Relaxed surfaces of CsSb4Ni6In4 (P6/mmm)

Miller indices refer to the conventional cell with roughly a = 5.2 Å, c = 13.4 Å. A slab's termination, or an adsorbate's site, needn't be the most stable one. Unless it was free, the lattice is the bulk crystal's, which may come from another functional.

A (0001) slab (2 Cs, 8 In, 12 Ni and 8 Sb atoms), relaxed in r2SCAN+rVV10:
30
Lattice="5.2837 0 0 0 9.1517 0 0 0 29.9454" pbc="T T F"
Cs 0 0 8.531
Sb 2.642 1.547 10.772
Sb 0 3.072 10.754
Sb 0 6.08 10.754
Sb 2.642 7.604 10.772
Ni 2.642 0 12.802
Ni 1.317 2.292 12.806
Ni 3.966 2.292 12.806
Ni 0 4.576 12.809
Ni 1.317 6.86 12.806
Ni 3.966 6.86 12.806
In 0 0 12.999
In 2.642 4.576 12.981
In 2.642 1.525 14.971
In 0 3.05 14.974
In 0 6.101 14.974
In 2.642 7.626 14.971
In 2.642 4.576 16.946
In 0 0 16.965
Ni 2.642 0 17.136
Ni 1.324 2.284 17.139
Ni 3.959 2.284 17.139
Ni 0 4.576 17.143
Ni 1.324 6.868 17.139
Ni 3.959 6.868 17.139
Sb 2.642 1.504 19.192
Sb 0 3.028 19.173
Sb 0 6.123 19.173
Sb 2.642 7.647 19.192
Cs 2.642 4.576 21.415

A (10-11) slab (3 Cs, 12 In, 18 Ni and 12 Sb atoms), relaxed in r2SCAN+rVV10:
45
Lattice="5.2837 0 0 2.6419 14.3163 0 0 0 29.188" pbc="T T F"
Sb 2.642 2.696 7.963
In 5.284 8.298 8.784
Ni 2.642 8.366 8.99
Sb 5.284 1.682 9.322
In 2.642 5.943 9.444
Ni 1.343 3.742 9.787
Ni 3.94 3.742 9.787
Cs 5.284 12.978 9.923
Sb 2.642 10.085 10.712
In 5.284 5.582 11.04
Ni 3.944 7.84 11.059
Ni 6.624 7.84 11.059
Ni 5.284 2.977 11.767
In 2.642 3.106 11.891
Sb 5.284 0.555 12.342
Sb 5.284 9.565 12.322
In 2.642 6.926 13.12
Ni 5.284 7.119 13.185
Ni 1.313 2.145 13.897
Ni 3.971 2.145 13.897
In 5.284 4.5 13.888
Sb 5.284 14.274 13.882
Cs 2.642 11.391 14.594
In 2.642 3.966 15.3
Ni 1.329 6.321 15.291
Ni 3.955 6.321 15.291
Sb 5.284 8.508 15.306
Ni 2.642 1.347 16.003
In 5.284 1.54 16.068
Sb 2.642 7.911 16.846
Sb 5.284 13.218 16.866
In 5.284 5.361 17.297
Ni 2.642 5.489 17.421
Ni 1.302 0.626 18.129
Ni 3.982 0.626 18.129
In 2.642 2.884 18.148
Sb 2.642 12.697 18.476
Cs 5.284 9.804 19.265
Ni 1.299 4.724 19.401
Ni 3.985 4.724 19.401
In 5.284 2.523 19.744
Sb 2.642 6.784 19.866
Ni 5.284 0.1 20.198
In 2.642 0.168 20.404
Sb 5.284 5.77 21.225

A (10-12) slab (3 Cs, 12 In, 18 Ni and 12 Sb atoms), relaxed in r2SCAN+rVV10 with the first 15 atoms held:
45
Lattice="5.2837 0 0 0 16.3638 0 0 0 26.4955" pbc="T T F"
In 2.642 1.358 11.983
Ni 2.642 15.073 12.037
In 0 15.223 12.138
Sb 2.642 12.525 12.158
Ni 1.321 3.579 12.562
Ni 3.963 3.579 12.562
Sb 0 5.7 13.073
Cs 2.642 8.686 13.248
Sb 0 11.672 13.422
Ni 1.321 13.794 13.933
Ni 3.963 13.794 13.933
Sb 2.642 4.847 14.338
In 0 2.149 14.357
Ni 2.642 2.3 14.459
In 2.642 16.015 14.512
In 0 3.891 8.189
Sb 0 15.309 8.178
In 2.642 1.427 8.324
Ni 0 1.399 8.413
Sb 2.642 7.994 8.468
Ni 1.339 5.984 8.932
Ni 3.945 5.984 8.932
Cs 0 11.224 9.161
Sb 2.642 14.268 9.546
Ni 1.314 16.334 10.162
Ni 3.97 16.334 10.162
Sb 0 7.518 10.294
In 2.642 4.582 10.572
Ni 0 4.852 10.718
In 0 2.195 10.8
In 0 15.178 15.695
Ni 0 12.521 15.777
In 2.642 12.791 15.923
Sb 0 9.855 16.201
Ni 1.314 1.039 16.333
Ni 3.97 1.039 16.333
Sb 2.642 3.105 16.95
Cs 0 6.149 17.334
Ni 1.339 11.389 17.564
Ni 3.945 11.389 17.564
Sb 2.642 9.378 18.028
Ni 0 15.974 18.083
In 2.642 15.945 18.172
Sb 0 2.064 18.318
In 0 13.482 18.307

A (20-23) slab (6 Cs, 24 In, 36 Ni and 24 Sb atoms), relaxed in r2SCAN+rVV10 with the first 34 atoms held:
90
Lattice="5.2837 0 0 2.6419 30.406 0 0 0 29.7081" pbc="T T F"
In 5.284 19.533 12.132
Sb 2.642 29.947 12.273
Sb 5.284 8.431 13.352
In 2.642 18.845 13.493
Sb 5.284 29.259 13.634
In 2.642 5.757 13.708
Ni 5.284 5.918 13.79
Ni 3.963 21.121 13.79
Ni 6.605 21.121 13.79
Cs 2.642 26.274 13.833
Ni 1.321 1.021 13.876
Ni 3.963 1.021 13.876
Ni 2.642 16.224 13.876
In 5.284 16.386 13.958
Sb 5.284 23.29 14.033
In 5.284 3.298 14.174
Sb 2.642 13.711 14.314
Sb 2.642 22.601 15.394
In 2.642 2.609 15.535
Sb 5.284 13.023 15.675
In 5.284 19.927 15.75
Ni 1.321 4.885 15.832
Ni 3.963 4.885 15.832
Ni 2.642 20.088 15.832
Cs 2.642 10.038 15.875
Ni 1.321 15.191 15.918
Ni 3.963 15.191 15.918
Ni 5.284 30.394 15.918
In 5.284 0.15 16
Sb 5.284 7.054 16.074
In 2.642 17.468 16.215
Sb 5.284 27.881 16.356
Sb 2.642 6.365 17.435
In 5.284 16.779 17.576
Sb 2.642 2.123 8.078
Sb 2.642 25.001 9.19
Sb 5.284 1.009 9.338
In 5.284 20.895 9.381
Cs 5.284 28.346 9.506
In 5.284 7.712 9.624
Ni 2.642 7.737 9.841
In 2.642 18.441 9.826
In 2.642 5.268 9.944
Ni 5.284 18.432 9.893
Ni 3.946 23.059 9.886
Ni 6.621 23.059 9.886
Ni 1.338 3.036 9.97
Ni 3.946 3.036 9.97
Sb 5.284 15.972 10.011
Sb 5.284 24.755 11.049
In 5.284 4.697 11.455
Cs 5.284 12.105 11.539
Sb 2.642 15.118 11.504
In 2.642 21.876 11.691
Ni 1.333 6.94 11.806
Ni 3.951 6.94 11.806
Sb 2.642 9.189 11.801
Ni 5.284 22.153 11.797
Ni 5.284 2.015 11.859
Ni 3.97 17.244 11.85
Ni 6.597 17.244 11.85
In 2.642 2.176 11.982
In 5.284 3.73 17.726
Ni 2.642 3.892 17.849
Ni 5.284 14.159 17.911
Ni 3.97 19.069 17.858
Ni 6.597 19.069 17.858
Sb 2.642 27.124 17.907
Ni 3.951 29.373 17.902
Ni 6.617 29.373 17.902
In 2.642 14.437 18.017
Sb 2.642 21.195 18.204
Cs 5.284 24.207 18.169
In 2.642 1.209 18.253
Sb 5.284 11.557 18.659
Ni 1.304 2.87 19.739
Ni 3.98 2.87 19.739
Sb 5.284 20.34 19.697
In 5.284 0.638 19.764
Ni 1.337 13.254 19.822
Ni 3.946 13.254 19.822
Ni 5.284 17.881 19.815
In 2.642 17.872 19.882
Ni 2.642 28.576 19.867
In 5.284 28.6 20.084
Cs 5.284 7.966 20.202
In 5.284 15.418 20.327
Sb 2.642 4.898 20.37
Sb 2.642 11.311 20.518
Sb 5.284 3.784 21.63

A (30-32) slab (7 Cs, 28 In, 42 Ni and 28 Sb atoms), relaxed in r2SCAN+rVV10 with the first 48 atoms held:
105
Lattice="5.2837 0 0 0 41.7124 0 0 0 28.7732" pbc="T T F"
In 2.642 19.518 12.09
Cs 0 26.47 12.09
In 2.642 33.422 12.09
Ni 1.321 17.238 12.359
Ni 3.963 17.238 12.359
In 2.642 7.549 12.525
Ni 0 7.726 12.565
Sb 0 1.172 12.654
Sb 0 15.076 12.654
Sb 2.642 23.625 13.013
Sb 2.642 37.529 13.013
Ni 2.642 30.975 13.103
In 0 31.151 13.143
Ni 1.321 21.463 13.309
Ni 3.963 21.463 13.309
In 0 5.279 13.578
Cs 2.642 12.231 13.578
In 0 19.183 13.578
Ni 1.321 2.999 13.847
Ni 3.963 2.999 13.847
In 0 35.023 14.013
Sb 2.642 0.837 14.142
Sb 2.642 28.645 14.142
Ni 2.642 35.2 14.053
Sb 0 9.386 14.502
Sb 0 23.29 14.502
Ni 0 16.736 14.591
In 2.642 16.913 14.631
Ni 1.321 7.224 14.797
Ni 3.963 7.224 14.797
In 2.642 4.944 15.066
In 2.642 32.752 15.066
Cs 0 39.705 15.066
Ni 1.321 30.473 15.335
Ni 3.963 30.473 15.335
In 2.642 20.784 15.501
Ni 0 20.961 15.541
Sb 0 14.407 15.631
Sb 0 28.311 15.631
Sb 2.642 9.051 15.99
Sb 2.642 36.86 15.99
Ni 2.642 2.497 16.079
In 0 2.674 16.119
Ni 1.321 34.698 16.285
Ni 3.963 34.698 16.285
In 0 18.514 16.554
Cs 2.642 25.466 16.554
In 0 32.418 16.554
Sb 2.642 2.791 7.851
In 2.642 6.231 9.266
Sb 0 1.927 9.4
Sb 0 30.127 9.39
Ni 1.333 4.023 9.525
Ni 3.951 4.023 9.525
Sb 2.642 9.983 9.451
In 2.642 35.964 9.581
Ni 0 36.025 9.778
Ni 1.331 8.14 10.404
Ni 3.953 8.14 10.404
Cs 2.642 40.756 10.401
In 0 33.65 10.471
In 0 5.938 10.601
Sb 2.642 29.363 10.926
Sb 2.642 15.696 10.988
Ni 1.303 31.48 10.989
Ni 3.981 31.48 10.989
In 0 21.85 11.058
Sb 0 10.076 11.232
Ni 2.642 21.897 11.26
Sb 0 37.898 11.336
Ni 0 3.448 11.639
In 2.642 3.627 11.7
Ni 1.309 35.698 11.874
Ni 3.974 35.698 11.874
Ni 1.34 16.243 16.781
Ni 3.944 16.243 16.781
In 0 6.571 16.909
Ni 2.642 6.753 17
Sb 2.642 0.153 17.191
Sb 2.642 14.045 17.323
Ni 0 30.042 17.405
In 2.642 30.163 17.615
Ni 1.338 20.455 17.651
Ni 3.946 20.455 17.651
Sb 0 22.576 17.72
Sb 0 36.417 17.69
In 2.642 4.255 18.046
In 2.642 18.273 18.176
Ni 1.303 2.001 18.266
Ni 3.981 2.001 18.266
Cs 0 11.205 18.279
Ni 0 34.092 18.377
In 2.642 33.922 18.472
Ni 2.642 15.902 18.893
Sb 0 41.531 18.867
Ni 1.302 6.231 19.074
Ni 3.982 6.231 19.074
In 0 15.951 19.051
Sb 2.642 8.343 19.21
Sb 2.642 21.799 19.255
Cs 2.642 38.696 19.495
In 0 4.086 19.667
Ni 0 1.728 20.38
In 2.642 1.809 20.58
Sb 0 7.533 20.721

A (10-13) slab (4 Cs, 16 In, 24 Ni and 16 Sb atoms), relaxed in r2SCAN+rVV10 with the first 21 atoms held:
60
Lattice="5.2837 0 0 2.6419 19.2993 0 0 0 29.8735" pbc="T T F"
Sb 5.284 15.683 12.478
Ni 1.321 4.662 13.261
Ni 3.963 4.662 13.261
Ni 3.963 17.663 13.397
Ni 6.605 17.663 13.397
Sb 2.642 6.642 14.179
In 5.284 0.428 14.401
Sb 5.284 13.513 14.623
In 2.642 2.907 14.74
Ni 5.284 3.035 14.869
Cs 5.284 9.535 14.937
Ni 5.284 16.035 15.005
In 2.642 16.163 15.134
Sb 5.284 5.557 15.251
In 5.284 18.642 15.473
Sb 2.642 12.428 15.695
Ni 1.321 1.407 16.477
Ni 3.963 1.407 16.477
Ni 3.963 14.408 16.613
Ni 6.605 14.408 16.613
Sb 5.284 3.387 17.395
Sb 2.642 1.097 8
Cs 5.284 16.515 8.567
In 5.284 3.464 8.712
Ni 2.642 3.425 8.76
In 2.642 5.899 9.044
Sb 2.642 19.098 9.125
Ni 1.342 1.632 10.188
Ni 3.942 1.632 10.188
Ni 1.292 7.787 10.198
Ni 3.991 7.787 10.198
Sb 5.284 9.862 10.16
In 2.642 3.679 11.26
Sb 2.642 16.802 11.379
In 5.284 6.055 11.51
Ni 2.642 6.304 11.706
Cs 2.642 12.723 11.672
Ni 2.642 19.289 11.732
Sb 2.642 8.989 11.844
In 2.642 0.108 11.903
In 5.284 2.586 12.258
In 5.284 16.492 17.606
In 2.642 19.008 17.999
Sb 2.642 10.111 18.059
Ni 5.284 19.084 18.108
Ni 2.642 12.802 18.178
In 5.284 13.043 18.375
Sb 2.642 2.272 18.516
Cs 2.642 6.295 18.467
In 2.642 15.418 18.605
Ni 3.986 11.332 19.699
Ni 6.581 11.332 19.699
Ni 3.955 17.458 19.668
Ni 6.612 17.458 19.668
Sb 5.284 9.267 19.756
Sb 2.642 0.064 20.708
In 2.642 13.223 20.852
Ni 2.642 15.709 21.102
In 5.284 15.669 21.18
Sb 2.642 18.077 21.803

A (30-32) slab (7 Cs, 28 In, 42 Ni and 28 Sb atoms), relaxed in r2SCAN+rVV10 with the first 48 atoms held:
105
Lattice="5.2837 0 0 0 41.7124 0 0 0 28.9024" pbc="T T F"
In 2.642 19.518 12.219
Cs 0 26.47 12.219
In 2.642 33.422 12.219
Ni 1.321 17.238 12.488
Ni 3.963 17.238 12.488
In 2.642 7.549 12.654
Ni 0 7.726 12.694
Sb 0 1.172 12.784
Sb 0 15.076 12.784
Sb 2.642 23.625 13.143
Sb 2.642 37.529 13.143
Ni 2.642 30.975 13.232
In 0 31.151 13.272
Ni 1.321 21.463 13.438
Ni 3.963 21.463 13.438
In 0 5.279 13.707
Cs 2.642 12.231 13.707
In 0 19.183 13.707
Ni 1.321 2.999 13.976
Ni 3.963 2.999 13.976
In 0 35.023 14.142
Ni 2.642 35.2 14.182
Sb 2.642 0.837 14.272
Sb 2.642 28.645 14.272
Sb 0 9.386 14.631
Sb 0 23.29 14.631
Ni 0 16.736 14.72
In 2.642 16.913 14.76
Ni 1.321 7.224 14.926
Ni 3.963 7.224 14.926
In 2.642 4.944 15.195
In 2.642 32.752 15.195
Cs 0 39.705 15.195
Ni 1.321 30.473 15.464
Ni 3.963 30.473 15.464
In 2.642 20.784 15.631
Ni 0 20.961 15.67
Sb 0 14.407 15.76
Sb 0 28.311 15.76
Sb 2.642 9.051 16.119
Sb 2.642 36.86 16.119
Ni 2.642 2.497 16.208
In 0 2.674 16.248
Ni 1.321 34.698 16.414
Ni 3.963 34.698 16.414
In 0 18.514 16.683
Cs 2.642 25.466 16.683
In 0 32.418 16.683
Sb 2.642 2.666 8.076
In 0 8.412 8.195
Ni 2.642 8.496 8.393
In 2.642 6.14 9.11
Cs 0 13.304 9.368
Sb 0 30.139 9.518
Sb 0 1.879 9.571
Ni 1.336 3.995 9.7
Ni 3.948 3.995 9.7
In 2.642 35.98 9.721
Sb 2.642 10.407 9.903
Ni 0 36.031 9.879
Ni 1.338 8.229 10.51
Ni 3.945 8.229 10.51
Cs 2.642 40.72 10.496
In 0 33.662 10.597
In 0 5.973 10.73
Sb 2.642 15.728 11.076
Sb 2.642 29.359 11.052
Ni 1.304 31.481 11.123
Ni 3.979 31.481 11.123
In 0 21.838 11.183
Ni 2.642 21.895 11.386
Sb 0 37.889 11.448
Sb 0 10.076 11.583
Ni 0 3.471 11.779
In 2.642 3.659 11.86
Ni 1.302 35.693 11.992
Ni 3.981 35.693 11.992
Ni 1.339 16.24 16.905
Ni 3.945 16.24 16.905
In 0 6.576 17.043
Ni 2.642 6.756 17.124
Sb 2.642 0.149 17.341
Sb 2.642 14.043 17.455
Ni 0 30.038 17.513
In 2.642 30.084 17.715
Ni 1.337 20.455 17.782
Ni 3.946 20.455 17.782
Sb 0 22.577 17.845
Sb 0 36.238 17.788
In 2.642 4.264 18.166
In 2.642 18.274 18.301
Ni 1.303 2.018 18.394
Ni 3.981 2.018 18.394
Cs 0 11.215 18.42
Ni 2.642 15.905 19.019
Sb 0 41.518 18.978
Ni 1.304 6.24 19.204
Ni 3.98 6.24 19.204
In 0 15.958 19.18
Sb 2.642 8.353 19.335
Sb 2.642 21.797 19.384
In 0 4.086 19.76
Ni 0 1.72 20.485
In 2.642 1.723 20.68
Sb 0 7.571 20.832

A (20-21) slab (5 Cs, 20 In, 30 Ni and 20 Sb atoms), relaxed in r2SCAN+rVV10 with the first 31 atoms held:
75
Lattice="5.2837 0 0 2.6419 27.5139 0 0 0 29.4725" pbc="T T F"
Sb 5.284 1.522 12.702
In 5.284 19.557 12.65
Cs 2.642 12.615 13.026
In 5.284 5.674 13.402
Sb 5.284 23.708 13.35
Ni 1.321 3.412 13.794
Ni 3.963 3.412 13.794
Ni 5.284 17.169 13.794
In 2.642 17.347 13.824
Sb 5.284 9.825 14.102
Sb 2.642 1.269 14.206
Ni 1.321 7.682 14.514
Ni 3.963 7.682 14.514
In 2.642 21.26 14.484
Ni 5.284 21.439 14.514
In 2.642 5.42 14.906
Sb 5.284 14.899 14.958
Cs 2.642 25.992 15.282
Sb 2.642 9.571 15.606
In 5.284 19.05 15.658
Ni 2.642 3.031 16.05
In 5.284 3.21 16.08
Ni 3.963 16.788 16.05
Ni 6.605 16.788 16.05
Sb 5.284 23.201 16.358
Sb 2.642 14.645 16.462
In 5.284 7.123 16.74
Ni 2.642 7.301 16.77
Ni 3.963 21.058 16.77
Ni 6.605 21.058 16.77
In 2.642 18.796 17.162
Sb 2.642 2.859 7.864
Cs 5.284 13.402 8.571
In 2.642 6.427 9.097
Sb 2.642 10.311 9.163
Sb 5.284 2.116 9.431
Ni 1.33 4.231 9.433
Ni 3.954 4.231 9.433
Ni 1.346 8.424 10.115
Ni 3.938 8.424 10.115
Sb 2.642 16.13 10.1
In 5.284 6.221 10.4
Cs 5.284 26.718 10.667
Sb 5.284 10.371 10.884
In 2.642 19.829 11.317
Sb 2.642 23.708 11.52
Ni 5.284 3.756 11.569
In 2.642 3.937 11.621
Ni 3.938 17.598 11.612
Ni 6.63 17.598 11.612
Sb 5.284 15.507 11.735
In 2.642 7.925 12.288
Ni 5.284 8.103 12.296
Ni 3.964 21.806 12.348
Ni 6.604 21.806 12.348
Sb 2.642 0.681 17.312
Cs 5.284 11.927 17.749
In 2.642 4.918 17.877
Ni 2.642 16.463 18.136
Sb 2.642 22.869 18.068
Ni 1.328 2.621 18.236
Ni 3.955 2.621 18.236
In 5.284 16.58 18.335
Sb 2.642 9.101 18.728
Ni 2.642 20.585 18.891
Ni 1.329 6.969 18.97
Ni 3.955 6.969 18.97
In 5.284 20.486 18.991
Sb 5.284 0.567 19.057
In 5.284 4.686 19.239
Sb 5.284 8.634 20.42
Ni 5.284 2.553 20.456
In 2.642 2.643 20.581
Ni 5.284 6.302 21.088
In 2.642 6.161 21.175

A (20-21) slab (5 Cs, 20 In, 30 Ni and 20 Sb atoms), relaxed in r2SCAN+rVV10 with the first 30 atoms held:
75
Lattice="5.2837 0 0 2.6419 27.5139 0 0 0 28.7824" pbc="T T F"
In 2.642 7.884 12.228
Ni 5.284 8.062 12.258
Ni 3.963 21.819 12.258
Ni 6.605 21.819 12.258
Sb 5.284 1.522 12.702
In 5.284 19.557 12.65
Cs 2.642 12.615 13.026
In 5.284 5.674 13.402
Sb 5.284 23.708 13.35
Ni 1.321 3.412 13.794
Ni 3.963 3.412 13.794
Ni 5.284 17.169 13.794
In 2.642 17.347 13.824
Sb 5.284 9.825 14.102
Sb 2.642 1.269 14.206
Ni 1.321 7.682 14.514
Ni 3.963 7.682 14.514
In 2.642 21.26 14.484
Ni 5.284 21.439 14.514
In 2.642 5.42 14.906
Sb 5.284 14.899 14.958
Cs 2.642 25.992 15.282
Sb 2.642 9.571 15.606
In 5.284 19.05 15.658
Ni 2.642 3.031 16.05
In 5.284 3.21 16.08
Ni 3.963 16.788 16.05
Ni 6.605 16.788 16.05
Sb 5.284 23.201 16.358
Sb 2.642 14.645 16.462
Sb 2.642 2.877 7.82
In 2.642 6.391 9.045
Sb 2.642 10.147 9.028
Sb 5.284 2.1 9.412
Ni 1.333 4.199 9.423
Ni 3.951 4.199 9.423
In 5.284 21.966 9.963
Ni 1.331 8.359 10.079
Ni 3.953 8.359 10.079
Sb 2.642 16.127 10.125
Ni 2.642 22.031 10.169
In 5.284 6.171 10.394
Cs 5.284 26.785 10.559
Sb 5.284 10.337 10.801
In 2.642 19.699 11.014
Ni 5.284 3.74 11.565
In 2.642 3.923 11.617
Sb 2.642 23.983 11.639
Sb 5.284 15.442 11.701
Ni 3.943 17.56 11.656
Ni 6.624 17.56 11.656
In 5.284 7.145 16.658
Ni 2.642 7.332 16.739
Ni 3.955 21.081 16.725
Ni 6.612 21.081 16.725
Sb 2.642 0.752 17.288
In 2.642 18.75 17.254
Cs 5.284 11.861 17.766
In 2.642 4.896 17.92
Sb 2.642 22.885 18.05
Ni 2.642 16.416 18.159
Ni 1.303 2.656 18.261
Ni 3.981 2.656 18.261
In 5.284 16.541 18.339
Ni 1.302 6.927 18.838
Ni 3.982 6.927 18.838
Sb 2.642 9.045 18.857
Ni 2.642 20.612 18.868
Sb 5.284 0.511 18.981
In 5.284 20.451 18.961
In 5.284 4.816 19.546
Cs 5.284 25.229 19.759
Ni 5.284 2.501 20.387
Sb 5.284 8.322 20.408
In 2.642 2.593 20.582

A (21-33) slab (7 Cs, 28 In, 42 Ni and 28 Sb atoms), relaxed in r2SCAN+rVV10:
105
Lattice="13.9794 0 0 0.9985 14.5238 0 0 0 29.6185" pbc="T T F"
Sb 3.017 2.692 8.13
Sb 6.071 2.586 8.546
Sb 11.842 2.389 9.492
Ni 4.435 4.122 9.513
Ni 2.307 8.526 9.472
Cs 4.973 13.466 9.712
In 2.97 6.157 9.774
In 13.87 8.236 9.981
Sb 0.865 1.571 10.101
Ni 2.033 3.771 10.199
In 9.001 4.106 10.196
In 5.992 6.02 10.192
Ni 7.036 8.26 10.234
Ni 6.549 3.567 10.853
Ni 4.45 8.088 10.874
Ni 13.478 3.489 10.973
Ni 11.573 8.017 10.98
Sb 7.002 1.124 11.136
In 11.953 5.587 11.145
Sb 3.007 10.188 11.107
Cs 13.944 12.688 11.287
In 9.098 7.654 11.502
Sb 5.992 9.96 11.621
Sb 10.104 0.91 11.652
Ni 11.005 3.248 11.69
Ni 1.987 7.811 11.724
In 3.997 3.303 11.816
In 0.941 5.405 11.932
Ni 1.448 2.807 12.446
Ni 8.518 2.778 12.409
Ni 6.505 7.501 12.447
Ni 13.494 7.531 12.536
Sb 11.949 9.601 12.791
Sb 1.949 0.405 12.874
In 7.034 4.977 12.965
Cs 9.001 12.091 13.004
Ni 6.047 2.477 13.174
In 4.008 7.006 13.17
In 12.962 2.613 13.327
Ni 11.025 7.208 13.279
Sb 5.027 0.177 13.427
Sb 1.011 9.367 13.438
In 10.021 4.78 13.508
Ni 3.487 2.127 14.024
Ni 10.465 2.117 13.952
Ni 8.51 6.9 14.009
Ni 1.502 6.876 14.06
Sb 6.992 8.926 14.454
Sb 11.951 14.217 14.532
In 1.976 4.278 14.567
Ni 0.983 1.772 14.804
In 7.989 1.969 14.831
In 12.98 6.376 14.787
Ni 6.007 6.574 14.815
Cs 3.994 11.435 14.809
In 5.014 4.067 15.052
Sb 10.017 8.652 15.086
Sb 0.997 13.943 15.164
Ni 12.46 1.445 15.61
Ni 5.487 1.469 15.558
Ni 3.502 6.219 15.594
Ni 10.504 6.229 15.666
In 10.948 3.565 16.11
Sb 1.963 8.169 16.192
Sb 6.977 13.502 16.181
Ni 9.944 1.137 16.339
In 8.007 5.732 16.292
In 2.981 1.34 16.448
Ni 0.943 5.868 16.444
Cs 12.967 10.778 16.615
In 13.935 3.368 16.653
Sb 5.041 7.94 16.744
Sb 10.019 13.268 16.828
Ni 7.475 0.814 17.083
Ni 0.485 0.844 17.171
Ni 5.542 5.538 17.173
Ni 12.451 5.568 17.21
In 6.049 2.94 17.687
In 2.993 5.042 17.803
Ni 5.003 0.534 17.895
Ni 9.964 5.097 17.929
Sb 10.865 7.435 17.967
Sb 1.996 12.909 17.997
In 11.871 0.692 18.116
Cs 8.024 10.181 18.332
In 9.016 2.758 18.473
Sb 13.967 7.221 18.482
Sb 4.981 12.681 18.512
Ni 9.396 0.328 18.639
Ni 7.491 4.856 18.646
Ni 2.539 0.258 18.744
Ni 0.441 4.778 18.766
Ni 13.933 0.085 19.384
In 0.998 2.326 19.427
In 11.968 4.239 19.422
Ni 4.956 4.575 19.419
Sb 6.125 6.774 19.518
In 7.099 0.109 19.638
In 4.02 2.188 19.845
Cs 3.016 9.403 19.907
Ni 2.555 4.223 20.106
Sb 9.127 5.957 20.127
Ni 5.682 14.343 20.147
Sb 0.918 5.759 21.073
Sb 3.973 5.653 21.489

A (10-10) slab (3 Cs, 12 In, 18 Ni and 12 Sb atoms), relaxed in r2SCAN+rVV10 with the first 20 atoms held:
45
Lattice="5.2837 0 0 0 13.5654 0 0 0 30.1075" pbc="T T F"
Cs 2.642 0 12.766
Ni 0 4.617 12.766
In 2.642 4.799 12.766
In 2.642 8.767 12.766
Ni 0 8.948 12.766
Sb 0 2.573 14.291
In 0 6.783 14.291
Sb 0 10.992 14.291
Ni 1.321 4.617 15.054
Ni 3.963 4.617 15.054
Ni 1.321 8.948 15.054
Ni 3.963 8.948 15.054
Sb 2.642 2.573 15.816
In 2.642 6.783 15.816
Sb 2.642 10.992 15.816
Cs 0 0 17.342
Ni 2.642 4.617 17.342
In 0 4.799 17.342
In 0 8.767 17.342
Ni 2.642 8.948 17.342
Cs 0 0 8.267
Sb 2.642 2.937 9.326
Sb 2.642 10.628 9.326
In 2.642 6.783 9.869
Ni 1.336 4.65 10.553
Ni 3.947 4.65 10.553
Ni 1.336 8.915 10.553
Ni 3.947 8.915 10.553
Sb 0 2.598 11.023
Sb 0 10.967 11.023
In 0 6.783 11.189
In 2.642 6.783 18.828
Sb 2.642 2.514 18.978
Sb 2.642 11.052 18.978
Ni 1.328 4.58 19.566
Ni 3.956 4.58 19.566
Ni 1.328 8.986 19.566
Ni 3.956 8.986 19.566
In 0 6.783 20.211
Sb 0 2.688 20.719
Sb 0 10.877 20.719
Ni 0 4.881 21.765
Ni 0 8.685 21.765
In 2.642 4.998 21.874
In 2.642 8.567 21.874
